Relaxed point defects in AlAs (P63mc)

Each is one defect in a periodic cell, named by the atoms that it adds and removes. Nearby atoms may have rearranged, and its site needn't be the most stable one. Unless it was free, the lattice is the bulk crystal's, which may come from another functional.

One interstitial H atom (Al24As24H, charge +1), loosely relaxed in r2SCAN:
49
Lattice="8.0137 0 -6.5856 -4.0069 6.9401 -6.5856 4.0069 6.9401 6.5856" pbc="T T T"
H 5.233 9.069 -10.532
Al 4.013 4.627 -9.867
Al 1.974 8.044 -9.843
As 3.99 4.627 -7.414
As 1.989 8.088 -7.406
As 5.997 8.112 -7.382
Al 1.989 5.772 -6.587
Al 5.982 5.783 -6.588
Al 3.971 9.283 -6.61
As 7.766 2.527 -4.258
As -1.999 5.756 -4.16
As 4.045 2.338 -4.131
As 2.024 5.798 -4.13
As 5.977 5.855 -4.132
As 0.085 9.288 -4.141
As 4.035 9.297 -4.149
As 8.04 9.272 -4.132
As 6.034 12.721 -4.138
Al 2.029 1.182 -3.302
Al 0.029 4.63 -3.327
Al 4.019 4.646 -3.288
Al 7.986 4.793 -3.28
Al 2.078 8.105 -3.298
Al 6.026 8.152 -3.299
Al 4.015 11.596 -3.302
Al -1.637 7.903 -3.161
As -0.025 4.675 -0.873
As 9.973 8.089 -0.867
As 1.98 1.176 -0.828
As 3.994 4.631 -0.829
As 7.991 4.652 -0.835
As 1.997 8.101 -0.839
As 5.989 8.11 -0.84
As -0.018 11.572 -0.834
As 3.992 11.577 -0.84
Al -0.058 2.349 -0.152
Al 3.991 2.318 -0.024
Al 1.991 5.788 -0.022
Al 5.985 5.804 -0.003
Al 10.006 5.791 -0.015
Al 0.01 9.268 -0.001
Al 3.993 9.264 -0.013
Al 7.991 9.253 -0.014
Al 1.988 12.734 -0.042
As 2.022 5.799 2.441
As 4.033 9.265 2.449
As 6.024 5.814 2.46
Al 4.025 4.663 3.299
Al 2.025 8.112 3.262

One interstitial H atom (Al24As24H, charge -1), loosely relaxed in r2SCAN:
49
Lattice="8.0137 0 -6.5856 -4.0069 6.9401 -6.5856 4.0069 6.9401 6.5856" pbc="T T T"
H 4.28 7.086 -12.517
Al 4.042 4.674 -9.852
Al 2.069 8.11 -9.857
As 3.979 4.653 -7.389
As 2.045 8.085 -7.388
As 6.044 8.076 -7.362
Al 4.028 2.337 -6.61
Al 6.054 5.735 -6.587
Al 1.923 5.756 -6.569
Al 4.035 9.25 -6.562
Al 0.077 9.292 -6.59
Al 6.017 12.726 -6.582
Al 8.083 1.884 -6.459
Al -2.339 6.047 -6.451
As 4.09 2.343 -4.15
As 2.031 5.792 -4.093
As 6.059 5.819 -4.111
As 0.039 9.272 -4.123
As 4.043 9.295 -4.091
As 8.061 9.299 -4.119
As 6.03 12.739 -4.105
As 8.077 2.348 -4.05
As -1.936 5.801 -4.035
Al 2.071 1.195 -3.367
Al 4.057 4.652 -3.298
Al 8.057 4.664 -3.27
Al 2.041 8.114 -3.284
Al 6.057 8.135 -3.291
Al 0.05 4.616 -3.203
Al -1.956 8.113 -3.233
Al 4.025 11.608 -3.213
As 2.157 1.239 -0.942
As 9.98 8.07 -0.875
As -0.043 11.533 -0.864
As 8.006 4.624 -0.809
As 4.025 4.657 -0.831
As 2.009 8.066 -0.821
As 6.008 8.139 -0.825
As 3.845 11.651 -0.757
As -0.012 4.444 -0.749
Al 1.951 5.726 -0.024
Al 6.016 5.815 -0.007
Al 0.028 9.251 0.003
Al 3.988 9.316 -0.023
As 2.036 5.804 2.445
As 4.053 9.278 2.445
As 6.045 5.807 2.451
Al 4.038 4.65 3.274
Al 2.052 8.116 3.262

One interstitial H atom (Al24As24H, atomic moments summing to 0.4 μB), loosely relaxed in r2SCAN:
49
Lattice="8.0137 0 -6.5856 -4.0069 6.9401 -6.5856 4.0069 6.9401 6.5856" pbc="T T T"
H 5.042 8.779 -10.354
Al 4.048 4.659 -9.872
As 4.024 4.631 -7.412
As 2.001 8.097 -7.437
As 6.049 8.093 -7.379
Al 7.931 2.36 -6.694
Al -2.001 5.796 -6.601
Al 2.015 5.787 -6.602
Al 6.024 5.781 -6.57
Al 4.016 9.261 -6.64
As 7.545 2.612 -4.33
As 4.061 9.319 -4.169
As 3.928 2.334 -4.12
As -1.949 5.755 -4.145
As 2.041 5.806 -4.141
As 5.983 5.886 -4.118
As 0.143 9.288 -4.137
As 8.04 9.295 -4.131
As 6.047 12.754 -4.133
Al 1.963 1.172 -3.271
Al 5.911 1.17 -3.304
Al 0.047 4.627 -3.334
Al 4.032 4.646 -3.299
Al 7.975 4.754 -3.302
Al 2.11 8.119 -3.312
Al 6.025 8.18 -3.306
Al 4.034 11.609 -3.312
Al -1.669 7.973 -3.205
As 0.004 4.669 -0.885
As 9.971 8.084 -0.879
As 1.974 1.182 -0.796
As 4.016 4.628 -0.833
As 8.014 4.642 -0.846
As 2.023 8.1 -0.845
As 6.002 8.111 -0.844
As 0.003 11.572 -0.836
As 4.01 11.582 -0.843
Al 4.012 2.315 -0.008
Al 2.011 5.782 -0.024
Al 6.01 5.8 -0.007
Al 10.021 5.79 -0.014
Al 0.027 9.262 0
Al 4.01 9.264 -0.009
Al 8 9.256 0
As 2.022 5.784 2.44
As 6.025 5.816 2.462
As 3.999 9.254 2.453
Al 4.035 4.647 3.29
Al 1.998 8.102 3.257
